Relaxed structures: Cmce Bi2TeO6(110) on P-3c1 Mg4Ta2O9(0001)

1 cell of Bi2TeO6(110) on 2 of Mg4Ta2O9(0001), with [001] along [11-20]; the film is strained by +2.6% and −4.4% in the plane and +0.4% along its normal. The learned potential PET-MAD placed the film on the substrate, for up to three pairs of terminations. DFT then relaxed up to 6 Å on each side of the interface, with the rest of the substrate held and the rest of the film rigid, and the same atoms of each slab alone.

The interface (16 Bi, 24 Mg, 102 O, 12 Ta and 8 Te atoms), relaxed in r2SCAN+rVV10:
162
Lattice="5.1353 0 0 0 8.8946 0 0 0 53.76" pbc="T T F"
Mg 0 2.961 6.612
Mg 2.567 7.409 6.612
O 1.677 0.121 7
O 4.188 1.387 6.997
O 1.836 2.927 7
O 4.245 4.568 7
O 1.62 5.834 6.997
O 4.404 7.374 7
Ta 2.567 4.443 7.83
Ta 5.135 8.89 7.83
Mg 2.567 1.479 8.362
Mg 5.135 5.926 8.362
O 0.746 1.298 9.316
O 3.316 3.148 9.318
O 1.068 4.444 9.316
O 3.314 5.745 9.316
O 0.749 7.596 9.318
O 3.635 8.892 9.316
Mg 5.134 2.964 10.184
Mg 2.567 7.412 10.184
Ta 0 0 10.81
Ta 2.568 4.447 10.81
O 4.387 1.55 11.63
O 1.6 3.025 11.63
O 4.284 4.32 11.63
O 1.819 5.997 11.63
O 4.167 7.472 11.63
O 1.716 8.768 11.63
Mg 2.568 1.482 12.583
Mg 0 5.93 12.583
Mg 0 2.965 13.034
Mg 2.568 7.412 13.034
O 3.419 0.127 13.988
O 0.968 1.423 13.988
O 3.316 2.897 13.988
O 0.851 4.574 13.988
O 3.536 5.87 13.988
O 0.748 7.345 13.988
Ta 0 0 14.797
Ta 2.568 4.447 14.797
Mg 2.568 1.482 15.466
Mg 0 5.93 15.466
O 1.486 0 16.299
O 4.393 1.287 16.299
O 1.825 3.161 16.299
O 4.053 4.447 16.299
O 1.825 5.734 16.299
O 4.393 7.608 16.299
Mg 0 2.965 17.131
Mg 2.568 7.412 17.131
Ta 0 0 17.8
Ta 2.568 4.447 17.8
O 0.748 1.55 18.61
O 3.536 3.025 18.61
O 0.851 4.32 18.61
O 3.316 5.997 18.61
O 0.968 7.472 18.61
O 3.419 8.768 18.61
Mg 2.568 1.482 19.563
Mg 0 5.93 19.563
Mg 0 2.965 20.014
Mg 2.568 7.412 20.014
O 1.716 0.127 20.967
O 4.167 1.423 20.967
O 1.819 2.897 20.967
O 4.284 4.574 20.967
O 1.6 5.87 20.967
O 4.387 7.345 20.967
Ta 2.576 4.453 21.782
Ta 5.125 8.889 21.78
Mg 2.565 1.465 22.416
Mg 0.004 5.945 22.445
O 3.66 0.02 23.264
O 0.745 1.327 23.256
O 3.293 3.13 23.258
O 1.088 4.443 23.317
O 3.309 5.728 23.3
O 0.773 7.612 23.297
Mg 5.108 2.962 24.103
Mg 2.594 7.427 24.257
Ta 0.051 0.091 24.766
Ta 2.559 4.354 24.792
O 4.336 4.322 25.438
O 4.175 7.621 25.542
O 1.688 8.775 25.612
O 4.439 1.6 25.669
O 1.724 2.902 25.695
O 1.87 5.858 25.704
Mg 5.097 6.038 25.983
Mg 2.723 1.157 26.668
Bi 0.183 3.104 27.503
O 4.537 5.755 27.787
O 2.401 4.101 28.101
O 3.975 1.433 28.334
O 1.447 1.458 28.256
O 2.678 7.675 28.446
Te 2.856 5.84 28.569
Bi 0.182 8.71 29.096
O 1.224 6.044 29.706
Bi 2.73 2.144 30.013
O 0.271 3.397 30.08
O 3.641 5.528 30.26
O 1.428 0.502 30.837
O 4.005 0.421 30.868
Te 0.223 5.028 31.02
O 0.035 6.687 31.905
Bi 2.841 7.683 31.853
O 1.858 4.728 31.982
O 4.428 4.035 32.435
Bi 0.259 1.252 32.641
O 2.488 2.266 32.924
Te 2.807 4.051 33.511
O 4.078 8.455 33.503
O 1.518 8.554 33.532
O 3.099 5.837 34.099
Bi 0.203 6.84 34.371
O 1.224 4.079 34.626
O 3.798 3.178 34.949
Bi 2.771 0.42 35.225
O 0.538 1.428 35.479
Te 0.238 3.212 36.075
O 4.086 7.606 36.054
O 1.509 7.697 36.094
O 5.071 4.997 36.668
Bi 2.831 5.99 36.929
O 1.815 3.235 37.201
O 4.4 2.327 37.518
Bi 0.252 8.466 37.779
O 2.488 0.565 38.041
Te 2.807 2.35 38.628
O 4.078 6.754 38.62
O 1.518 6.853 38.649
O 3.099 4.136 39.216
Bi 0.203 5.139 39.489
O 1.224 2.378 39.744
O 3.798 1.477 40.067
Bi 2.771 7.613 40.342
O 0.538 8.622 40.596
Te 0.238 1.511 41.192
O 4.086 5.905 41.171
O 1.509 5.996 41.211
O 5.071 3.296 41.785
Bi 2.812 4.325 42.056
O 1.866 1.517 42.327
O 4.429 0.883 42.777
O 2.638 7.747 42.774
Bi 0.245 6.755 42.867
Te 2.8 0.474 43.714
O 3.993 5.096 43.815
O 1.436 5.151 43.84
O 1.1 8.798 44.486
Bi 0.176 3.434 44.668
O 2.764 2.071 44.763
O 3.811 8.371 45.037
Bi 2.771 5.673 45.652
Te 0.319 8.63 46.225
O 1.484 4.013 46.261
O 4.02 4.051 46.29
O 0.098 6.825 46.54
O 4.818 1.445 46.688
Bi 2.762 2.383 46.992
O 1.92 0.081 47.126

The strained slab of Cmce Bi2TeO6(110) alone (16 Bi, 48 O and 8 Te atoms), relaxed in r2SCAN+rVV10:
72
Lattice="5.1353 0 0 0 8.8946 0 0 0 33.6" pbc="T T F"
Bi 0.183 3.178 7.15
O 4.468 5.437 7.055
O 2.253 4.09 7.492
O 2.659 7.559 7.562
O 1.442 1.505 7.86
O 4.047 1.559 7.887
Te 2.881 5.79 7.941
Bi 0.183 8.781 8.501
O 1.251 6.062 9.119
O 0.179 3.493 9.403
Bi 2.728 2.125 9.482
O 3.685 5.679 9.657
O 1.407 0.442 10.329
O 3.985 0.403 10.306
Te 0.231 5.088 10.441
Bi 2.798 7.689 11.282
O 1.859 4.668 11.365
O 0.079 6.707 11.365
O 4.42 4.053 11.824
Bi 0.235 1.226 12.087
O 2.485 2.261 12.363
Te 2.804 4.045 12.95
O 4.074 8.45 12.942
O 1.514 8.549 12.971
O 3.096 5.832 13.538
Bi 0.2 6.835 13.81
O 1.22 4.074 14.065
O 3.795 3.172 14.388
Bi 2.767 0.414 14.664
O 0.535 1.423 14.918
Te 0.234 3.207 15.514
O 4.083 7.601 15.493
O 1.505 7.691 15.533
O 5.068 4.992 16.107
Bi 2.827 5.985 16.369
O 1.812 3.23 16.64
O 4.396 2.322 16.957
Bi 0.249 8.46 17.218
O 2.485 0.56 17.48
Te 2.804 2.344 18.067
O 4.074 6.749 18.059
O 1.514 6.848 18.088
O 3.096 4.131 18.655
Bi 0.2 5.134 18.928
O 1.22 2.373 19.183
O 3.795 1.471 19.506
Bi 2.767 7.608 19.781
O 0.535 8.616 20.035
Te 0.234 1.506 20.631
O 4.083 5.9 20.61
O 1.505 5.99 20.65
O 5.068 3.291 21.224
Bi 2.809 4.32 21.495
O 1.863 1.512 21.766
O 4.425 0.878 22.216
O 2.635 7.742 22.213
Bi 0.241 6.75 22.306
Te 2.797 0.469 23.153
O 1.433 5.145 23.279
O 3.99 5.091 23.254
O 1.096 8.792 23.925
Bi 0.172 3.429 24.107
O 2.76 2.066 24.202
O 3.808 8.366 24.476
Bi 2.767 5.667 25.091
O 1.481 4.008 25.7
O 4.017 4.046 25.729
Te 0.315 8.625 25.664
O 0.095 6.82 25.979
O 4.815 1.439 26.127
Bi 2.758 2.378 26.431
O 1.917 0.076 26.565

The interface (16 Bi, 24 Mg, 102 O, 12 Ta and 8 Te atoms), relaxed in r2SCAN+rVV10:
162
Lattice="5.1353 0 0 0 8.8946 0 0 0 56" pbc="T T F"
Mg 0 2.961 7.322
Mg 2.567 7.409 7.322
O 1.677 0.121 7.709
O 4.188 1.387 7.706
O 1.836 2.927 7.709
O 4.245 4.568 7.709
O 1.62 5.834 7.706
O 4.404 7.374 7.709
Ta 2.567 4.443 8.539
Ta 5.135 8.89 8.539
Mg 2.567 1.479 9.071
Mg 5.135 5.926 9.071
O 0.746 1.298 10.025
O 3.316 3.148 10.027
O 1.068 4.444 10.025
O 3.314 5.745 10.025
O 0.749 7.596 10.027
O 3.635 8.892 10.025
Mg 5.134 2.964 10.894
Mg 2.567 7.412 10.894
Ta 0 0 11.52
Ta 2.568 4.447 11.52
O 4.387 1.55 12.339
O 1.6 3.025 12.339
O 4.284 4.32 12.339
O 1.819 5.997 12.339
O 4.167 7.472 12.339
O 1.716 8.768 12.339
Mg 2.568 1.482 13.293
Mg 0 5.93 13.293
Mg 0 2.965 13.744
Mg 2.568 7.412 13.744
O 3.419 0.127 14.697
O 0.968 1.423 14.697
O 3.316 2.897 14.697
O 0.851 4.574 14.697
O 3.536 5.87 14.697
O 0.748 7.345 14.697
Ta 0 0 15.507
Ta 2.568 4.447 15.507
Mg 2.568 1.482 16.175
Mg 0 5.93 16.175
O 1.486 0 17.008
O 4.393 1.287 17.008
O 1.825 3.161 17.008
O 4.053 4.447 17.008
O 1.825 5.734 17.008
O 4.393 7.608 17.008
Mg 0 2.965 17.841
Mg 2.568 7.412 17.841
Ta 0 0 18.51
Ta 2.568 4.447 18.51
O 0.748 1.55 19.319
O 3.536 3.025 19.319
O 0.851 4.32 19.319
O 3.316 5.997 19.319
O 0.968 7.472 19.319
O 3.419 8.768 19.319
Mg 2.568 1.482 20.273
Mg 0 5.93 20.273
Mg 0 2.965 20.724
Mg 2.568 7.412 20.724
O 1.716 0.127 21.677
O 4.167 1.423 21.677
O 1.819 2.897 21.677
O 4.284 4.574 21.677
O 1.6 5.87 21.677
O 4.387 7.345 21.677
Ta 2.576 4.454 22.489
Ta 5.124 8.888 22.492
Mg 2.558 1.464 23.126
Mg 0.006 5.944 23.156
O 3.656 0.025 23.982
O 0.734 1.333 23.971
O 3.29 3.123 23.97
O 1.088 4.431 24.014
O 3.316 5.721 24.001
O 0.764 7.619 24.008
Mg 5.103 2.971 24.801
Mg 2.586 7.42 24.971
Ta 0.035 0.095 25.482
Ta 2.559 4.351 25.495
O 4.34 4.319 26.152
O 1.863 5.872 26.329
O 4.176 7.616 26.256
O 1.685 8.797 26.299
O 4.431 1.602 26.433
O 1.721 2.919 26.442
Mg 5.116 6.043 26.699
Mg 2.665 1.179 27.4
Bi 0.108 3.087 28.188
O 4.598 5.731 28.501
O 2.46 4.104 28.88
O 1.357 1.439 28.987
O 2.362 7.509 28.983
O 3.88 1.46 29.1
Te 2.952 5.824 29.369
Bi 0.154 8.715 29.867
Bi 2.702 2.141 30.781
O 4.958 3.573 30.829
O 1.634 5.727 30.858
O 4.074 6.29 30.854
O 1.474 0.358 31.545
O 4.039 0.579 31.683
Te 0.13 5.095 31.874
Bi 2.587 7.679 32.692
O 0.406 6.693 32.835
O 3.611 4.83 32.869
O 1.072 4.025 33.198
Bi 0.007 1.285 33.483
O 2.977 2.318 33.779
Te 2.658 4.102 34.365
O 1.388 8.507 34.357
O 3.948 8.605 34.387
O 2.366 5.889 34.953
Bi 0.127 6.891 35.226
O 4.242 4.131 35.481
O 1.667 3.229 35.804
Bi 2.695 0.471 36.079
O 4.927 1.48 36.334
Te 0.092 3.264 36.93
O 1.379 7.658 36.908
O 3.957 7.748 36.949
O 0.394 5.049 37.522
Bi 2.635 6.042 37.784
O 3.651 3.287 38.056
O 1.066 2.378 38.373
Bi 0.078 8.517 38.634
O 2.977 0.617 38.896
Te 2.658 2.401 39.483
O 1.388 6.806 39.475
O 3.948 6.904 39.504
O 2.366 4.188 40.071
Bi 0.127 5.191 40.343
O 4.242 2.43 40.598
O 1.667 1.528 40.921
Bi 2.695 7.665 41.197
O 4.927 8.673 41.451
Te 0.092 1.563 42.047
O 1.379 5.957 42.026
O 3.957 6.047 42.066
O 0.394 3.348 42.639
Bi 2.64 4.378 42.891
O 3.561 1.553 43.113
O 1.028 0.792 43.611
Bi 0.064 6.831 43.814
O 2.87 7.806 43.966
Te 2.683 0.667 44.592
O 1.409 5.164 44.626
O 3.94 5.221 44.634
O 2.437 2.375 45.439
O 4.391 0.608 45.484
Bi 0.06 3.53 45.524
O 5.083 7.067 46.258
O 1.968 8.82 46.313
Bi 2.656 5.864 46.383
Te 0.15 8.758 47.043
O 3.851 4.204 47.115
O 1.321 4.252 47.18
O 0.36 1.726 47.498
Bi 2.52 2.606 47.688
O 4.704 8.262 48.661

The strained slab of Cmce Bi2TeO6(110) alone (16 Bi, 48 O and 8 Te atoms), relaxed in r2SCAN+rVV10:
72
Lattice="5.1353 0 0 0 8.8946 0 0 0 33.6" pbc="T T F"
O 4.355 5.38 6.618
Bi 0.078 3.174 6.831
O 2.278 7.39 7.141
O 2.159 4.066 7.259
O 1.31 1.533 7.614
O 3.914 1.594 7.615
Te 2.864 5.758 7.649
Bi 0.081 8.803 8.238
O 4.95 3.631 9.077
O 4.077 6.277 9.069
Bi 2.628 2.152 9.221
O 1.639 5.763 9.237
O 1.398 0.348 9.993
O 3.974 0.514 10.078
Te 0.095 5.142 10.192
Bi 2.585 7.681 11.022
O 3.583 4.778 11.153
O 0.306 6.726 11.155
O 1.039 4.04 11.499
Bi 0.014 1.246 11.829
O 2.946 2.302 12.114
Te 2.627 4.086 12.7
O 1.357 8.49 12.693
O 3.917 8.589 12.722
O 2.335 5.873 13.289
Bi 0.095 6.875 13.561
O 4.21 4.115 13.816
O 1.636 3.213 14.139
Bi 2.663 0.455 14.415
O 4.896 1.463 14.669
O 1.348 7.641 15.243
Te 0.061 3.248 15.265
O 3.925 7.732 15.284
O 0.363 5.032 15.857
Bi 2.603 6.026 16.119
O 3.619 3.271 16.391
O 1.034 2.362 16.708
Bi 0.047 8.501 16.969
O 2.946 0.601 17.231
Te 2.627 2.385 17.818
O 1.357 6.79 17.81
O 3.917 6.888 17.839
O 2.335 4.172 18.406
Bi 0.095 5.174 18.678
O 4.21 2.414 18.933
O 1.636 1.512 19.256
Bi 2.663 7.649 19.532
O 4.896 8.657 19.786
Te 0.061 1.547 20.382
O 1.348 5.94 20.361
O 3.925 6.031 20.401
O 0.363 3.332 20.975
Bi 2.609 4.362 21.226
O 3.53 1.537 21.448
O 0.997 0.776 21.946
Bi 0.033 6.815 22.149
O 2.839 7.789 22.301
Te 2.651 0.651 22.927
O 1.377 5.148 22.961
O 3.908 5.205 22.97
O 4.36 0.592 23.819
O 2.405 2.359 23.774
Bi 0.029 3.514 23.859
O 5.051 7.05 24.593
O 1.936 8.804 24.648
Bi 2.624 5.848 24.719
O 3.819 4.188 25.45
Te 0.119 8.742 25.378
O 1.29 4.235 25.515
O 0.329 1.709 25.833
Bi 2.489 2.59 26.024
O 4.673 8.245 26.997

The interface (16 Bi, 24 Mg, 102 O, 12 Ta and 8 Te atoms), relaxed in r2SCAN+rVV10:
162
Lattice="5.1353 0 0 0 8.8946 0 0 0 56" pbc="T T F"
Mg 0 2.961 6.942
Mg 2.567 7.409 6.942
O 1.677 0.121 7.329
O 4.188 1.387 7.326
O 1.836 2.927 7.329
O 4.245 4.568 7.329
O 1.62 5.834 7.326
O 4.404 7.374 7.329
Ta 2.567 4.443 8.159
Ta 5.135 8.89 8.159
Mg 2.567 1.479 8.691
Mg 5.135 5.926 8.691
O 0.746 1.298 9.645
O 3.316 3.148 9.647
O 1.068 4.444 9.645
O 3.314 5.745 9.645
O 0.749 7.596 9.647
O 3.635 8.892 9.645
Mg 5.134 2.964 10.514
Mg 2.567 7.412 10.514
Ta 0 0 11.14
Ta 2.568 4.447 11.14
O 4.387 1.55 11.959
O 1.6 3.025 11.959
O 4.284 4.32 11.959
O 1.819 5.997 11.959
O 4.167 7.472 11.959
O 1.716 8.768 11.959
Mg 2.568 1.482 12.913
Mg 0 5.93 12.913
Mg 0 2.965 13.364
Mg 2.568 7.412 13.364
O 3.419 0.127 14.317
O 0.968 1.423 14.317
O 3.316 2.897 14.317
O 0.851 4.574 14.317
O 3.536 5.87 14.317
O 0.748 7.345 14.317
Ta 0 0 15.127
Ta 2.568 4.447 15.127
Mg 2.568 1.482 15.795
Mg 0 5.93 15.795
O 1.486 0 16.628
O 4.393 1.287 16.628
O 1.825 3.161 16.628
O 4.053 4.447 16.628
O 1.825 5.734 16.628
O 4.393 7.608 16.628
Mg 0 2.965 17.461
Mg 2.568 7.412 17.461
Ta 0 0 18.129
Ta 2.568 4.447 18.129
O 0.748 1.55 18.939
O 3.536 3.025 18.939
O 0.851 4.32 18.939
O 3.316 5.997 18.939
O 0.968 7.472 18.939
O 3.419 8.768 18.939
Mg 2.568 1.482 19.893
Mg 0 5.93 19.893
Mg 0 2.965 20.344
Mg 2.568 7.412 20.344
O 1.716 0.127 21.297
O 4.167 1.423 21.297
O 1.819 2.897 21.297
O 4.284 4.574 21.297
O 1.6 5.87 21.297
O 4.387 7.345 21.297
Ta 2.565 4.451 22.096
Ta 0 8.891 22.112
Mg 2.572 1.483 22.782
Mg 5.134 5.923 22.773
O 0.755 1.263 23.646
O 3.342 3.165 23.6
O 1.067 4.438 23.601
O 3.301 5.738 23.591
O 0.756 7.601 23.62
O 3.641 8.874 23.602
Mg 2.574 7.395 24.449
Mg 0 2.952 24.593
Ta 5.121 0.011 25.123
Ta 2.578 4.394 25.068
O 1.626 3.006 25.828
O 4.3 1.489 25.856
O 1.799 5.96 25.944
O 4.18 7.425 25.879
O 4.213 4.341 25.966
O 1.643 8.762 26.112
Mg 5.128 5.858 26.67
Mg 2.566 1.606 26.782
Bi 2.493 7.234 27.76
O 3.282 0.455 28.343
O 0.5 6.717 28.427
O 1.82 2.579 28.569
O 3.334 5.905 29.612
Te 2.37 1.322 29.765
Bi 4.806 7.401 30.36
O 1.855 8.549 30.378
O 4.059 1.57 30.571
O 1.463 2.222 31.237
Bi 2.464 4.893 31.221
O 4.587 3.955 31.76
O 1.007 6.524 31.918
Te 4.922 2.165 32.234
O 3.551 6.44 32.264
O 0.023 0.375 32.749
Bi 2.249 8.129 33.057
O 3.269 2.055 33.256
O 0.677 2.892 33.773
Bi 4.824 5.617 33.844
O 2.659 4.653 34.156
Te 2.34 2.869 34.743
O 1.069 7.359 34.735
O 3.629 7.26 34.764
O 2.047 1.082 35.331
Bi 4.944 0.079 35.604
O 3.923 2.84 35.858
O 1.349 3.742 36.181
Bi 2.376 6.5 36.457
O 4.609 5.491 36.711
Te 4.909 3.707 37.307
O 3.638 8.117 37.326
O 1.061 8.208 37.286
O 0.076 1.922 37.9
Bi 2.316 0.929 38.162
O 3.332 3.684 38.433
O 0.747 4.592 38.75
Bi 4.895 7.348 39.011
O 2.659 6.354 39.273
O 3.629 0.066 39.881
O 1.069 0.165 39.852
Te 2.34 4.57 39.86
O 2.047 2.783 40.448
Bi 4.944 1.78 40.721
O 3.923 4.541 40.976
O 1.349 5.443 41.299
Bi 2.376 8.2 41.574
O 4.609 7.192 41.828
O 3.638 0.924 42.443
O 1.061 1.014 42.403
Te 4.909 5.408 42.424
O 0.076 3.623 43.017
Bi 2.174 2.739 43.427
O 3.245 5.384 43.409
O 0.729 6.226 43.912
Bi 4.827 0.121 44.007
O 2.648 7.876 44.474
O 0.906 1.862 45.005
Te 2.367 6.071 44.989
O 3.521 1.615 45.111
O 2.043 4.29 45.47
O 4.047 6.051 46.02
Bi 4.642 3.135 46.365
Bi 2.09 0.662 46.507
O 1.439 6.787 46.595
O 3.9 8.276 47.476
Te 4.989 6.696 47.637
O 3.275 2.008 47.737
O 0.683 1.887 47.803
O 4.763 5.105 48.46
O 0.724 7.8 48.934
Bi 4.547 0.827 49.029

The strained slab of Cmce Bi2TeO6(110) alone (16 Bi, 48 O and 8 Te atoms), relaxed in r2SCAN+rVV10:
72
Lattice="5.1353 0 0 0 8.8946 0 0 0 34.56" pbc="T T F"
Bi 2.501 6.946 6.74
O 3.072 0.101 7.153
O 2.114 2.726 7.454
O 0.617 6.862 7.476
O 3.305 6.043 8.433
Te 2.386 1.296 8.497
O 4.089 1.482 9.331
Bi 4.889 7.579 9.317
O 1.852 8.644 9.388
O 1.447 2.273 9.99
Bi 2.456 4.915 10.05
O 4.547 3.949 10.528
O 1.027 6.558 10.808
Te 4.941 2.167 10.998
O 3.586 6.439 11.075
O 0.041 0.382 11.557
Bi 2.292 8.166 11.889
O 3.284 2.065 12.043
O 0.691 2.902 12.549
Bi 4.851 5.625 12.662
O 2.669 4.657 12.957
Te 2.35 2.873 13.544
O 1.08 7.363 13.536
O 3.64 7.264 13.565
O 2.058 1.086 14.132
Bi 4.954 0.084 14.405
O 3.933 2.844 14.66
O 1.359 3.746 14.983
Bi 2.387 6.504 15.258
O 4.619 5.496 15.512
Te 4.919 3.711 16.108
O 3.649 8.122 16.127
O 1.071 8.212 16.087
O 0.086 1.927 16.701
Bi 2.327 0.933 16.963
O 3.342 3.688 17.234
O 0.757 4.597 17.551
Bi 4.905 7.352 17.812
O 2.669 6.358 18.075
O 3.64 0.071 18.682
O 1.08 0.17 18.653
Te 2.35 4.574 18.661
O 2.058 2.787 19.249
Bi 4.954 1.785 19.522
O 3.933 4.545 19.777
O 1.359 5.447 20.1
Bi 2.387 8.205 20.375
O 4.619 7.197 20.629
O 3.649 0.928 21.244
O 1.071 1.018 21.204
Te 4.919 5.412 21.226
O 0.086 3.627 21.818
Bi 2.184 2.743 22.228
O 3.256 5.389 22.21
O 0.739 6.231 22.713
Bi 4.838 0.126 22.808
O 2.658 7.881 23.275
O 0.917 1.866 23.806
Te 2.377 6.075 23.79
O 3.531 1.62 23.912
O 2.054 4.294 24.271
O 4.058 6.056 24.822
Bi 4.653 3.139 25.166
Bi 2.1 0.666 25.308
O 1.45 6.791 25.397
O 3.91 8.28 26.277
Te 5 6.7 26.438
O 3.286 2.013 26.538
O 0.694 1.891 26.604
O 4.773 5.11 27.261
O 0.735 7.804 27.736
Bi 4.557 0.832 27.83
